Relaxed structures: amorphous Fe62Co28Y10

A learned potential made each cell by melting and quenching, and DFT then relaxed it at 0 K.

A cell of the glass, with its volume free (28 Co, 62 Fe and 10 Y atoms), relaxed in r2SCAN:
100
Lattice="11.0485 0 0 0 11.0485 0 0 0 11.0485" pbc="T T T"
Co 3.718 7.897 0.011
Fe 2.002 5.839 0.319
Fe 0.498 10.666 0.299
Y 7.782 1.909 0.445
Fe 1.303 8.31 0.405
Fe 9.789 8.65 0.478
Co 5.657 9.386 0.481
Co 4.811 2.73 0.777
Fe 4.2 5.385 0.961
Fe 7.784 10.242 1.007
Co 10.99 2.239 1.088
Fe 2.317 3.348 1.478
Co 7.544 7.876 1.476
Co 9.283 6.086 1.627
Fe 0.087 4.602 1.655
Fe 9.821 0.291 1.804
Co 5.79 0.396 1.763
Y 6.786 5.054 2.013
Fe 0.282 7.056 2.079
Co 2.819 7.327 2.051
Fe 5.181 7.579 2.083
Y 3.299 9.976 2.066
Co 1.235 0.875 2.339
Co 3.692 1.583 2.497
Co 0.478 9.46 2.522
Fe 9.173 9.289 2.899
Co 6.132 2.365 2.958
Fe 4.18 3.858 2.982
Fe 2.049 5.294 2.965
Co 7.747 0.479 3.149
Fe 6.659 9.318 3.263
Y 9.224 3.002 3.362
Co 10.341 5.519 3.743
Co 8.536 7.211 3.679
Fe 4.211 6.126 3.813
Fe 2.002 7.477 4.087
Fe 5.395 0.122 4.238
Y 1.405 2.911 4.321
Co 4.203 8.586 4.35
Co 2.765 0.472 4.448
Fe 6.314 6.996 4.39
Fe 10.763 8.057 4.375
Co 5.874 4.384 4.731
Co 8.021 5.175 4.685
Y 10.434 0.097 4.783
Fe 4.503 2.197 4.797
Fe 7.025 2.273 5.114
Fe 1.726 9.511 5.112
Fe 0.819 5.793 5.378
Fe 3.579 4.406 5.515
Fe 8.669 8.835 5.543
Fe 7.65 10.997 5.451
Fe 6.028 9.139 5.788
Fe 9.522 6.495 5.987
Fe 3.798 10.281 6.137
Co 10.041 4.186 6.238
Co 7.32 7.212 6.49
Fe 1.579 0.45 6.571
Y 3.033 7.041 6.672
Fe 0.073 8.469 6.71
Fe 3.259 2.146 6.75
Co 7.523 4.605 6.814
Fe 5.702 0.572 6.948
Fe 5.602 3.128 6.896
Fe 1.482 4.13 6.918
Fe 5.475 5.681 6.899
Fe 11.043 2.131 7.128
Co 10.012 10.505 7.599
Fe 7.674 9.891 7.691
Y 8.291 1.942 7.833
Fe 0.108 6.273 7.776
Fe 2.008 9.499 7.773
Fe 3.787 4.216 7.99
Fe 9.183 7.959 8.338
Fe 3.379 0.39 8.439
Co 8.885 5.454 8.464
Co 10.671 4.008 8.648
Y 4.925 9.011 8.616
Fe 1.908 2.551 8.72
Fe 6.832 6.886 8.667
Fe 0.816 0.256 8.926
Fe 4.891 2.052 9.033
Fe 1.853 5.229 9.006
Co 2.058 7.568 9.303
Fe 0.113 8.935 9.381
Fe 4.128 6.179 9.455
Fe 6.614 0.097 9.591
Y 6.359 4.332 9.661
Fe 9.229 10.657 9.848
Fe 10.481 1.872 9.922
Fe 7.535 8.838 10.064
Fe 2.567 9.902 10.174
Co 3.396 3.809 10.349
Fe 10.823 6.335 10.377
Fe 0.89 3.74 10.605
Fe 8.335 6.534 10.587
Fe 4.549 0.459 10.818
Fe 9.433 4.228 10.782
Fe 2.247 1.387 10.901
Co 5.936 7.034 10.861

A cell of the glass, with its volume free (28 Co, 62 Fe and 10 Y atoms), relaxed in r2SCAN:
100
Lattice="11.0499 0 0 0 11.0499 0 0 0 11.0499" pbc="T T T"
Fe 2.896 1.539 0.149
Fe 5.596 1.81 0.051
Fe 7.978 2.335 0.409
Co 6.694 10.546 0.373
Fe 4.214 3.788 0.547
Co 6.967 7.623 0.46
Y 4.252 8.483 0.626
Y 10.911 2.21 0.671
Fe 8.003 5.431 0.694
Fe 8.819 9.177 1.025
Fe 5.448 5.874 1.123
Y 0.007 5.372 1.236
Co 2.907 5.703 1.204
Fe 10.988 10.609 1.282
Co 2.051 9.856 1.408
Fe 4.413 11.034 1.375
Fe 11.014 8.3 1.575
Fe 8.805 0.301 1.927
Fe 2.288 3.324 1.936
Fe 6.443 3.685 1.872
Fe 6.672 1.161 2.213
Co 8.928 7.13 2.165
Fe 4.454 2.163 2.335
Co 2.042 7.586 2.302
Fe 2.215 0.826 2.757
Fe 8.864 2.52 2.918
Co 8.361 4.789 2.891
Fe 4.317 4.54 3.102
Co 4.135 6.991 3.066
Y 6.704 9.024 3.06
Fe 6.477 6.021 3.3
Fe 10.723 0.707 3.422
Fe 3.416 9.473 3.376
Fe 1.919 5.281 3.523
Fe 9.684 9.394 3.482
Fe 5.061 0.224 3.72
Fe 0.659 2.952 3.681
Fe 0.132 7.155 3.756
Fe 1.032 9.629 3.796
Fe 8.199 0.414 4.267
Fe 3.072 2.583 4.318
Fe 10.12 4.693 4.299
Fe 8.885 7.118 4.435
Y 6.268 2.678 4.697
Co 2.343 7.415 4.75
Co 4.777 6.273 5.124
Fe 9.892 2.165 5.159
Co 7.573 5.363 5.228
Fe 4.562 8.694 5.305
Fe 1.405 0.808 5.405
Fe 3.799 0.215 5.607
Fe 2.981 4.697 5.577
Co 8.517 9.239 5.684
Fe 6.371 10.479 5.696
Fe 10.214 10.828 5.679
Fe 6.716 7.505 5.831
Fe 10.945 8.594 5.821
Fe 1.017 3.122 6.214
Fe 2.378 9.26 6.275
Y 0.379 5.904 6.471
Co 8.776 6.764 6.696
Fe 8.085 0.914 6.797
Fe 3.302 2.401 6.759
Fe 2.994 6.789 7.006
Y 8.867 3.806 7.155
Y 5.354 4.549 7.174
Fe 5.392 1.304 7.395
Co 10.764 1.478 7.362
Co 5.052 7.699 7.483
Fe 4.897 9.983 7.509
Co 7.277 9.141 7.616
Fe 0.622 10.171 7.767
Fe 2.884 0.259 7.876
Fe 2.409 4.321 7.996
Fe 9.795 8.183 8.186
Co 9.353 10.528 8.161
Co 1.132 7.967 8.488
Fe 1.709 2.09 8.773
Co 3.259 8.831 8.77
Fe 6.863 2.495 8.927
Fe 6.982 0.131 9.023
Co 0.071 3.729 8.959
Co 10.036 5.813 8.998
Y 7.306 6.52 8.984
Co 9.172 1.856 9.084
Fe 4.161 2.769 9.225
Co 1.236 5.865 9.506
Co 5.831 8.931 9.514
Co 0.207 0.535 9.604
Y 3.965 6.06 9.695
Co 8.178 9.084 9.842
Fe 4.544 10.987 9.784
Co 8.811 4.033 9.991
Fe 10.765 9.314 10.209
Fe 2.12 10.328 10.174
Fe 6.288 4.196 10.413
Fe 2.059 3.868 10.484
Fe 9.028 0.121 10.593
Fe 9.535 7.275 10.712
Co 1.551 7.818 10.881

A cell of the glass, with its volume free (28 Co, 62 Fe and 10 Y atoms), relaxed in r2SCAN:
100
Lattice="11.0236 0 0 0 11.0236 0 0 0 11.0236" pbc="T T T"
Co 10.744 8.245 0.049
Fe 9.908 3.197 0.081
Fe 2.643 1.488 0.32
Fe 1.394 3.9 0.272
Fe 4.429 10.306 0.442
Fe 6.303 5.544 0.482
Co 0.52 10.389 0.482
Fe 7.044 2.984 0.583
Fe 2.485 8.809 0.761
Co 7.044 9.452 0.816
Co 6.467 0.748 1.132
Fe 1.148 6.589 1.125
Fe 4.392 3.575 1.16
Co 0.27 1.795 1.298
Fe 8.639 4.965 1.276
Co 4.784 8.118 1.389
Fe 9.287 9.061 1.591
Co 10.071 6.819 2.019
Fe 11.022 4.421 2.107
Co 1.924 0.201 2.173
Fe 4.29 1.098 2.199
Fe 2.252 2.728 2.363
Fe 2.491 5.027 2.481
Fe 4.757 5.872 2.484
Fe 0.816 8.723 2.518
Fe 10.443 10.88 2.603
Fe 6.585 4.272 2.651
Y 7.259 7.261 2.656
Fe 2.891 7.424 2.736
Fe 5.671 9.919 2.729
Y 8.915 2.434 2.771
Fe 7.935 10.739 2.984
Co 6.241 1.913 3.168
Fe 3.359 9.808 3.447
Co 0.468 1.855 3.654
Fe 4.287 3.604 3.67
Fe 9.262 5.378 3.769
Fe 0.88 6.306 3.782
Co 4.837 7.939 4.139
Fe 2.857 1.337 4.206
Fe 1.073 10.511 4.312
Co 0.168 4.11 4.453
Co 5.709 5.426 4.639
Y 10.034 8.34 4.604
Fe 5.049 0.42 4.681
Co 7.68 3.976 4.837
Fe 3.396 6.087 4.769
Fe 9.721 0.282 4.924
Fe 2.325 3.73 5.008
Co 7.565 1.237 5.191
Fe 2.018 8.323 5.183
Co 7.634 6.597 5.415
Fe 9.671 2.751 5.465
Fe 5.712 2.884 5.451
Y 7.016 9.408 5.527
Fe 0.958 1.532 5.851
Fe 2.817 10.825 6.022
Co 1.485 5.866 6.131
Fe 4.205 8.968 6.211
Fe 3.603 2.085 6.456
Co 5.375 6.973 6.489
Fe 4.143 4.682 6.584
Fe 0.434 10.116 6.571
Y 9.788 5.429 6.705
Fe 6.703 4.989 6.843
Fe 5.845 0.734 6.999
Fe 7.658 2.733 6.987
Co 1.019 3.609 6.998
Fe 0.613 7.769 7.312
Fe 9.363 9.012 7.411
Fe 3.135 6.987 7.628
Y 9.864 1.309 7.814
Co 2.396 9.329 7.832
Co 5.533 3.152 7.928
Fe 1.722 0.782 8.019
Fe 7.608 7.225 7.968
Fe 5.83 8.88 8.092
Co 7.728 10.712 8.076
Fe 4.114 0.113 8.534
Fe 0.984 5.655 8.715
Fe 5.461 6.029 8.709
Y 2.941 3.265 8.998
Co 10.038 7.296 9.02
Fe 0.057 9.856 9.04
Co 0.091 3.507 9.12
Fe 6.899 1.683 9.23
Y 8.154 4.568 9.39
Fe 1.554 7.902 9.647
Fe 3.995 8.675 9.615
Co 8.286 8.989 9.595
Co 6.19 10.429 9.848
Fe 2.325 10.525 9.998
Fe 0.585 1.428 10.098
Co 5.476 3.857 10.088
Fe 6.188 7.781 10.397
Fe 4.908 1.57 10.55
Co 10.576 5.599 10.74
Y 3.51 6.094 10.815
Y 8.964 0.388 10.956
Fe 8.514 7.109 11.003

A cell of the glass, with its volume free (28 Co, 62 Fe and 10 Y atoms), relaxed in r2SCAN:
100
Lattice="11.0649 0 0 0 11.0649 0 0 0 11.0649" pbc="T T T"
Co 4.827 7.32 0.072
Fe 0.239 9.241 0.103
Co 4.311 9.569 0.246
Fe 4.021 2.514 0.328
Fe 6.328 2.099 0.869
Fe 7.928 6.524 0.88
Y 1.529 4.518 1.205
Co 10.587 7.165 1.169
Fe 8.78 9.364 1.203
Fe 10.431 0.412 1.292
Y 2.506 7.649 1.259
Fe 1.659 1.671 1.419
Y 5.138 4.969 1.386
Co 6.539 10.363 1.412
Co 7.918 4.072 1.63
Fe 2.046 10.416 1.56
Fe 4.358 0.539 1.655
Fe 10.253 3.058 1.817
Fe 6.148 8.044 1.847
Fe 8.297 1.427 2.217
Fe 9.708 5.435 2.437
Fe 0.028 9.167 2.415
Fe 3.889 2.625 2.832
Co 4.446 9.578 2.757
Fe 9.102 7.817 3.04
Fe 6.463 2.902 3.207
Fe 0.661 6.77 3.254
Fe 6.346 0.355 3.405
Co 10.402 1.611 3.665
Fe 2.202 9.101 3.719
Fe 9.116 10.421 3.653
Fe 1.54 2.522 3.755
Fe 8.822 3.583 3.822
Co 3.254 0.445 3.916
Co 2.523 4.819 3.947
Fe 6.836 9.043 3.88
Fe 0.844 10.995 3.93
Co 0.063 4.377 4.093
Y 7.196 6.004 4.067
Y 4.093 7.173 4.071
Fe 4.757 4.331 4.329
Co 11.036 8.669 4.649
Co 8.187 1.494 4.721
Fe 9.916 6.26 4.888
Co 4.944 10.119 5.059
Co 5.666 1.521 5.237
Co 3.5 2.687 5.314
Fe 8.734 8.436 5.426
Fe 6.708 3.617 5.515
Fe 1.391 6.431 5.452
Co 7.431 10.563 5.719
Fe 10.497 2.589 5.839
Co 1.519 1.299 5.886
Co 1.492 3.846 5.966
Co 8.839 4.155 6.097
Fe 3.7 0.611 6.506
Y 2.378 9.114 6.568
Y 10.251 10.834 6.635
Co 10.737 7.661 6.704
Co 10.893 5.032 6.856
Co 8.572 6.301 6.937
Y 6.113 8.18 6.943
Fe 7.874 1.974 7.014
Y 3.957 5.299 6.973
Fe 5.26 2.701 7.208
Fe 5.877 0.256 7.394
Fe 2.733 2.789 7.614
Fe 6.864 4.461 7.866
Fe 1.566 6.678 7.985
Fe 8.835 8.508 7.996
Co 0.364 2.341 8.086
Fe 1.944 0.422 8.251
Co 7.819 10.814 8.413
Fe 9.265 3.89 8.633
Fe 10.242 6.359 8.663
Fe 0.21 8.807 8.706
Fe 4.205 10.089 8.704
Fe 4.226 1.456 8.906
Fe 9.485 1.412 9.087
Fe 0.86 4.545 9.121
Fe 3.713 7.539 9.093
Fe 6.873 2.102 9.239
Fe 7.96 6.302 9.207
Fe 4.821 3.74 9.429
Fe 5.605 6.002 9.462
Co 3.061 5.336 9.837
Fe 9.549 10.113 9.791
Fe 2.178 2.605 9.935
Fe 2.242 9.28 9.851
Y 6.785 8.834 10.093
Fe 0.593 0.409 10.204
Fe 0.852 6.833 10.265
Co 9.474 7.778 10.344
Co 5.575 0.38 10.396
Fe 7.187 4.322 10.403
Fe 3.002 0.398 10.633
Fe 10.954 2.75 10.569
Fe 9.8 5.055 10.907
Fe 7.997 0.397 10.962
Co 8.705 2.624 10.997
